Relaxed crystal structures

Y2Cu2In (P4/mbm), relaxed in PBE:
{"group": "P4/mbm", "cell": {"a": 7.551, "c": 3.758}, "sites": [["In", "2a", 0, 0, 0], ["Y", "4h", 0.1738, 0.6738, 0.5], ["Cu", "4g", 0.3804, 0.8804, 0]]}

Y3Si2 (P4/mbm), relaxed in PBE:
{"group": "P4/mbm", "cell": {"a": 7.497, "c": 4.227}, "sites": [["Y", "2a", 0, 0, 0], ["Y", "4h", 0.1754, 0.6754, 0.5], ["Si", "4g", 0.3833, 0.8833, 0]]}

Y2MgAu2 (P4/mbm), relaxed in PBE:
{"group": "P4/mbm", "cell": {"a": 7.923, "c": 3.821}, "sites": [["Mg", "2a", 0, 0, 0], ["Y", "4h", 0.1653, 0.6653, 0.5], ["Au", "4g", 0.3657, 0.8657, 0]]}

Y2InSi2 (P4/mbm), relaxed in r2SCAN:
{"group": "P4/mbm", "cell": {"a": 7.194, "c": 4.206}, "sites": [["In", "2a", 0, 0, 0], ["Y", "4h", 0.1798, 0.6798, 0.5], ["Si", "4g", 0.3843, 0.8843, 0]]}

Y2TlGe2 (P4/mbm), relaxed in r2SCAN:
{"group": "P4/mbm", "cell": {"a": 7.558, "c": 4.118}, "sites": [["Tl", "2a", 0, 0, 0], ["Y", "4h", 0.1803, 0.6803, 0.5], ["Ge", "4g", 0.3834, 0.8834, 0]]}
